Relaxed point defects in GaZnPS (Pca21)

Each is one defect in a periodic cell, named by the atoms that it adds and removes. Nearby atoms may have rearranged, and its site needn't be the most stable one. Unless it was free, the lattice is the bulk crystal's, which may come from another functional.

Cu in place of one Zn atom (CuGa16P16S16Zn15, charge +3), loosely relaxed in r2SCAN:
64
Lattice="-6.6253 -7.6611 6.2974 6.6253 -7.6611 6.2974 -6.6253 7.6611 6.2974" pbc="T T T"
S 0.527 -2.809 2.399
Ga -0.538 -0.859 3.137
P -3.892 -6.667 5.488
S -3.744 -2.85 5.471
P -0.52 -0.973 5.47
P -3.855 0.947 5.493
S -0.538 -4.77 5.576
Cu -5.865 -3.222 5.789
Ga -6.065 -6.797 6.286
Ga 0.549 -6.74 6.266
Zn 3.832 -4.858 6.347
Zn -2.756 -4.836 6.333
Ga -2.699 -0.918 6.286
Zn -2.73 2.811 6.319
Zn -6.08 4.753 6.344
Zn 0.55 -2.846 6.358
Ga -5.979 0.841 6.436
S -6.437 -2.392 8.112
P -2.809 -8.652 8.626
P 3.903 -8.594 8.613
P -6.032 -6.634 8.615
P 0.59 -6.644 8.632
P -2.743 -0.925 8.614
S -2.774 -4.786 8.695
S 3.775 -4.754 8.7
S 0.51 -2.872 8.714
P -6.059 1.126 8.739
S -2.832 2.886 8.668
Ga -0.545 -8.603 8.873
Zn 2.819 -10.453 9.427
Ga -0.544 -0.892 9.426
Zn -3.885 -10.52 9.51
Ga -3.852 -6.721 9.456
Ga 2.765 -6.749 9.455
Zn -7.344 -4.983 9.502
Zn -0.557 -4.812 9.508
Ga -7.286 -0.7 9.488
Ga -3.868 0.935 9.471
Zn -7.202 2.973 9.523
Zn -3.534 -2.815 9.577
S -0.604 -12.538 11.752
P -3.771 -6.757 11.786
S -7.116 -4.798 11.809
P -7.211 -0.983 11.795
P -0.565 -1.014 11.767
P -3.876 0.945 11.793
S -3.846 -10.569 11.872
S -0.48 -4.903 11.858
S -10.483 -2.911 11.876
S -3.813 -2.925 11.856
P -0.387 -9.013 12.599
Ga -6 -6.779 12.567
Zn -6.053 -2.86 12.566
Ga -9.431 -0.939 12.555
Ga -2.743 -0.94 12.587
Ga -2.783 -8.68 12.707
Zn -2.703 -4.887 12.651
P -6.086 -6.658 14.895
P -2.865 -8.555 15.034
S -2.775 -4.755 14.994
S -6.074 -2.923 14.97
Zn -7.273 -4.856 15.718
Zn -3.905 -10.465 15.836
Ga -3.939 -6.638 15.755

Cu in place of one Zn atom (CuGa16P16S16Zn15, atomic moments summing to 0.7 μB), relaxed in r2SCAN:
64
Lattice="-6.6253 -7.6611 6.2974 6.6253 -7.6611 6.2974 -6.6253 7.6611 6.2974" pbc="T T T"
S 0.514 -2.865 2.388
Ga -0.563 -0.888 3.118
P -3.886 -6.659 5.473
S -0.544 -4.768 5.55
S -3.881 -2.821 5.54
P -0.56 -0.965 5.46
P -3.864 0.989 5.468
Ga -6.078 -6.713 6.277
Ga 0.545 -6.739 6.286
Zn -2.79 -4.78 6.321
Zn 3.883 -4.837 6.317
Zn 0.549 -2.82 6.326
Ga -2.75 -0.905 6.274
Ga -6.044 0.885 6.29
Zn -2.745 2.837 6.331
Zn -6.068 4.836 6.32
Cu -6.049 -2.853 6.351
P -2.746 -8.627 8.625
P 3.871 -8.626 8.617
P -6.059 -6.66 8.622
P 0.559 -6.681 8.631
P -2.752 -0.965 8.619
P -6.066 0.984 8.627
S 0.523 -10.541 8.684
S -2.8 -4.759 8.694
S 3.831 -4.769 8.693
S -6.114 -2.852 8.672
S 0.516 -2.872 8.696
S -2.793 2.893 8.697
Ga -0.549 -8.585 9.431
Ga -3.865 -6.734 9.422
Ga 2.757 -6.736 9.425
Ga -7.181 -0.908 9.437
Ga -0.563 -0.898 9.418
Ga -3.874 0.921 9.424
Zn -3.883 -10.476 9.474
Zn 2.752 -10.475 9.487
Zn -7.179 -4.791 9.466
Zn -0.57 -4.826 9.471
Zn -3.902 -2.804 9.473
Zn -7.187 2.841 9.476
S -0.533 -12.391 11.842
S -3.848 -10.547 11.843
P -0.532 -8.697 11.783
P -3.848 -6.697 11.769
S -7.136 -4.782 11.842
S -0.52 -4.797 11.843
S -10.461 -2.866 11.846
S -3.836 -2.871 11.845
P -7.196 -0.965 11.776
P -0.57 -0.958 11.762
P -3.89 0.983 11.767
Ga -2.737 -8.606 12.588
Ga -6.054 -6.754 12.577
Zn -2.755 -4.826 12.624
Zn -6.071 -2.821 12.623
Ga -9.383 -0.89 12.578
Ga -2.76 -0.901 12.574
P -2.748 -8.627 14.927
P -6.06 -6.671 14.919
S -2.792 -4.768 14.992
Ga -3.871 -6.737 15.726
Zn -3.875 -10.48 15.772
Zn -7.186 -4.823 15.792

Cu in place of one Zn atom (CuGa40P40S40Zn39, charge -1), relaxed in r2SCAN:
160
Lattice="0 15.3221 0 6.6253 7.6611 -12.5947 -13.2506 7.6611 -6.2974" pbc="T T T"
P -2.748 14.349 -16.563
P -6.065 16.302 -16.568
P -2.753 21.996 -16.566
P -6.066 23.946 -16.566
S -2.791 18.201 -16.489
S -6.1 20.109 -16.505
S -2.788 25.854 -16.484
S -6.097 27.769 -16.483
Ga -7.178 14.421 -15.759
Ga -0.558 14.414 -15.757
Ga -3.874 16.24 -15.767
Ga -7.163 22.038 -15.764
Ga -0.569 22.072 -15.76
Ga -3.878 23.878 -15.765
Zn -3.863 12.493 -15.71
Zn -7.155 18.186 -15.724
Zn -0.565 18.153 -15.711
Zn -3.909 20.153 -15.713
Zn -7.172 25.803 -15.713
Zn -0.554 25.81 -15.709
P -7.189 14.349 -13.413
P -0.564 14.346 -13.414
P -3.879 16.298 -13.416
P 2.753 16.291 -13.414
P -7.191 22.008 -13.41
P -0.568 22.009 -13.414
P -3.879 23.955 -13.415
P 2.754 23.959 -13.413
S -0.521 10.535 -13.336
S -3.837 12.446 -13.336
S 2.794 12.443 -13.333
S -7.152 18.197 -13.334
S -0.526 18.195 -13.336
S -3.838 20.106 -13.329
S 2.785 20.105 -13.336
S -7.153 25.859 -13.337
Zn -2.756 10.486 -12.563
Zn 3.91 10.488 -12.574
Zn -6.074 12.493 -12.559
Zn 0.571 12.494 -12.566
Ga -9.38 14.412 -12.602
Ga -2.754 14.416 -12.611
Ga 3.919 14.412 -12.624
Ga -6.07 16.236 -12.606
Ga 0.567 16.228 -12.61
Zn -9.382 18.149 -12.555
Zn 3.873 18.145 -12.564
Zn -2.759 18.153 -12.559
Zn -6.074 20.154 -12.557
Zn 0.553 20.154 -12.561
Ga -9.377 22.074 -12.605
Ga -2.759 22.071 -12.608
Ga 3.875 22.072 -12.611
Ga -6.07 23.889 -12.607
Ga 0.566 23.889 -12.611
Zn -9.387 25.813 -12.549
P 3.878 6.683 -10.264
P 0.566 8.631 -10.267
P -9.377 14.341 -10.264
P 3.888 14.348 -10.273
P -2.746 14.351 -10.266
P -6.061 16.299 -10.262
P 0.568 16.29 -10.265
P -9.378 22.004 -10.262
P -2.744 22.012 -10.263
P -6.062 23.962 -10.262
S -9.412 10.536 -10.185
S -2.787 10.538 -10.189
S 3.844 10.531 -10.191
S -6.097 12.449 -10.188
S 0.529 12.44 -10.191
S -9.413 18.196 -10.183
S -2.786 18.199 -10.185
S 3.84 18.195 -10.191
S -6.098 20.111 -10.181
S 0.525 20.1 -10.189
Ga -3.872 8.571 -9.457
Ga 2.763 8.577 -9.463
Ga -7.188 14.416 -9.455
Ga -0.553 14.406 -9.459
Ga -3.871 16.233 -9.457
Ga 2.766 16.221 -9.462
Ga -7.186 22.078 -9.458
Ga -0.553 22.07 -9.454
Ga -10.497 23.892 -9.451
Zn -7.182 10.496 -9.402
Zn -0.552 10.484 -9.409
Zn -10.498 12.494 -9.371
Zn -3.864 12.5 -9.408
Zn 2.776 12.491 -9.427
Ga -10.5 16.225 -9.448
Zn -0.552 18.14 -9.404
Zn -7.18 18.156 -9.403
Zn -10.493 20.149 -9.4
Zn 2.762 20.148 -9.407
Zn -3.865 20.161 -9.405
P -0.562 6.682 -7.114
P -10.509 8.64 -7.112
P -3.874 8.631 -7.114
P 2.749 8.634 -7.117
P -7.196 14.348 -7.115
P -0.562 14.346 -7.115
P -10.509 16.285 -7.109
P -3.876 16.298 -7.114
P 2.749 16.297 -7.116
P -7.19 22.011 -7.114
S 2.783 4.785 -7.038
S -7.149 10.535 -7.035
S -0.524 10.533 -7.037
S -10.494 12.448 -7.033
S -3.831 12.445 -7.038
S 2.791 12.445 -7.044
S -7.149 18.196 -7.034
S -0.526 18.195 -7.036
S -10.464 20.105 -7.031
S -3.836 20.106 -7.036
Ga -2.75 6.751 -6.3
Ga -12.719 8.611 -6.326
Ga -6.068 8.574 -6.31
Ga 0.562 8.564 -6.299
Zn -9.411 10.528 -6.283
Zn -2.757 10.485 -6.255
Zn -6.072 12.495 -6.266
Zn 0.56 12.491 -6.258
Ga -9.407 14.372 -6.323
Ga -2.752 14.415 -6.307
Ga -12.715 16.178 -6.322
Ga -6.07 16.223 -6.311
Ga 0.561 16.23 -6.302
Zn -9.392 18.137 -6.261
Zn -12.703 20.152 -6.259
Zn -6.072 20.156 -6.26
Ga -9.386 22.082 -6.313
Zn 0.551 4.83 -6.234
Cu -12.689 12.499 -6.237
Zn -2.758 18.148 -6.248
P -2.741 6.687 -3.963
P -6.062 8.637 -3.967
P 0.562 8.631 -3.962
P -2.745 14.349 -3.965
P -6.062 16.293 -3.968
P 0.562 16.299 -3.964
S -6.098 4.785 -3.891
S 0.524 4.783 -3.887
S -2.786 10.538 -3.888
S -6.098 12.446 -3.893
S 0.526 12.441 -3.89
S -2.784 18.199 -3.886
Ga -3.87 8.567 -3.16
Ga -0.552 14.413 -3.156
Ga -3.869 16.237 -3.161
Zn -0.545 2.832 -3.065
Zn -3.861 4.837 -3.101
Ga -0.555 6.751 -3.109
Zn -0.552 10.483 -3.098
Zn -3.865 12.496 -3.11
P -0.526 6.607 -0.793
P -0.56 14.349 -0.816
S -0.506 2.906 -0.728
S -0.521 10.534 -0.735
